Relaxed crystal structures

Tl3AsTe3 (R3m), relaxed in r2SCAN:
{"group": "R3m", "cell": {"a": 10.816, "c": 7.292}, "sites": [["Tl", "9b", 0.1363, 0.8637, 0], ["As", "3a", 0, 0, 0.6253], ["Te", "9b", 0.1257, 0.8743, 0.4669]]}

KHfS2 (R-3m), no spin, relaxed in r2SCAN:
{"group": "R-3m", "cell": {"a": 3.706, "c": 22.153}, "sites": [["K", "3a", 0, 0, 0], ["Hf", "3b", 0, 0, 0.5], ["S", "6c", 0, 0, 0.233]]}

LiHf2AsS3 (P-1), relaxed in r2SCAN:
{"group": "P-1", "cell": {"a": 6.407, "b": 7.373, "c": 6.706, "alpha": 89.61, "beta": 70.83, "gamma": 90.09}, "sites": [["Li", "2i", 0.742, 0.1482, 0.4964], ["Hf", "2i", 0.2419, 0.1253, -0.003], ["Hf", "2i", 0.2464, 0.6309, 0.0111], ["As", "2i", 0.995, 0.8727, 0.2569], ["S", "2i", 0.0026, 0.3732, 0.2236], ["S", "2i", 0.5062, 0.1252, 0.2268], ["S", "2i", 0.507, 0.6212, 0.2251]]}

Mg4Pt2As (P4/mmm), no spin, relaxed in r2SCAN:
{"group": "P4/mmm", "cell": {"a": 4.241, "c": 7.058}, "sites": [["Pt", "1a", 0, 0, 0], ["Pt", "1c", 0.5, 0.5, 0], ["Mg", "4i", 0, 0.5, 0.2446], ["As", "1b", 0, 0, 0.5]]}

LiMg3Pt2As (Cmme), relaxed in r2SCAN:
{"group": "Cmme", "cell": {"a": 8.426, "b": 8.485, "c": 6.844}, "sites": [["Pt", "4c", 0, 0, 0], ["Pt", "4e", 0.25, 0.25, 0], ["As", "4d", 0, 0, 0.5], ["Li", "4g", 0, 0.25, 0.2504], ["Mg", "4g", 0, 0.25, 0.7523], ["Mg", "8l", 0.25, 0, 0.2464]]}

NaHf2AsS3 (P-1), relaxed in r2SCAN:
{"group": "P-1", "cell": {"a": 6.437, "b": 7.411, "c": 7.321, "alpha": 88.73, "beta": 72.02, "gamma": 89.96}, "sites": [["Na", "2i", 0.733, 0.1541, 0.5003], ["Hf", "2i", 0.2411, 0.1247, -0.0015], ["Hf", "2i", 0.2465, 0.6308, 0.0108], ["As", "2i", -0.0002, 0.87, 0.2341], ["S", "2i", 0.0091, 0.3716, 0.2015], ["S", "2i", 0.5119, 0.1227, 0.2047], ["S", "2i", 0.5146, 0.617, 0.2023]]}

LiHf2AsS3 (P-1), no spin, relaxed in r2SCAN:
{"group": "P-1", "cell": {"a": 6.375, "b": 7.349, "c": 6.429, "alpha": 89.71, "beta": 90.33, "gamma": 89.95}, "sites": [["Li", "2i", 0.2573, 0.1563, 0.4941], ["Hf", "2i", 0.241, 0.1222, -0.0038], ["Hf", "2i", 0.2513, 0.6295, 0.0058], ["As", "2i", 0.0886, 0.8748, 0.2554], ["S", "2i", 0.0835, 0.3744, 0.2203], ["S", "2i", 0.5826, 0.1255, 0.2271], ["S", "2i", 0.585, 0.6221, 0.2234]]}

LiHf2AsSe3 (P-1), relaxed in r2SCAN:
{"group": "P-1", "cell": {"a": 6.593, "b": 7.596, "c": 6.896, "alpha": 90.72, "beta": 71.54, "gamma": 89.94}, "sites": [["Li", "2i", 0.7606, 0.1314, 0.4982], ["Hf", "2i", 0.2375, 0.1231, -0.0038], ["Hf", "2i", 0.2468, 0.6332, 0.0104], ["As", "2i", 0.0049, 0.8768, 0.2417], ["Se", "2i", 0.0033, 0.379, 0.235], ["Se", "2i", 0.5013, 0.129, 0.2384], ["Se", "2i", 0.5082, 0.6258, 0.2353]]}

LiHf2AsS3 (P21/m), relaxed in r2SCAN:
{"group": "P2_1/m", "cell": {"a": 12.79, "b": 3.699, "c": 7.694, "beta": 124.04}, "sites": [["Li", "2e", 0.1418, 0.25, 0.4988], ["Hf", "2e", 0.6278, 0.25, 0.0025], ["Hf", "2e", 0.8722, 0.75, 0.0056], ["As", "2e", 0.8768, 0.25, 0.2557], ["S", "2e", 0.1188, 0.75, 0.2233], ["S", "2e", 0.3671, 0.25, 0.2207], ["S", "2e", 0.6149, 0.75, 0.2243]]}

KHf2AsSe3 (P-1), relaxed in r2SCAN:
{"group": "P-1", "cell": {"a": 6.634, "b": 7.664, "c": 8.391, "alpha": 103.07, "beta": 82.21, "gamma": 90.01}, "sites": [["K", "2i", 0.178, 0.2512, 0.5052], ["Hf", "2i", 0.239, 0.1174, -0.0066], ["Hf", "2i", 0.2499, 0.6369, 0.0085], ["As", "2i", 0.0544, 0.9248, 0.1935], ["Se", "2i", 0.0499, 0.4215, 0.1882], ["Se", "2i", 0.5487, 0.1747, 0.1891], ["Se", "2i", 0.5524, 0.6687, 0.1889]]}

K2HfSe3 (C2/m), no spin, relaxed in r2SCAN:
{"group": "C2/m", "cell": {"a": 7.203, "b": 12.493, "c": 7.964, "beta": 108.07}, "sites": [["K", "2b", 0, 0.5, 0], ["K", "2c", 0, 0, 0.5], ["K", "4h", 0, 0.3483, 0.5], ["Hf", "4g", 0, 0.1686, 0], ["Se", "4i", 0.1872, 0, 0.1981], ["Se", "8j", 0.2604, 0.309, 0.2028]]}
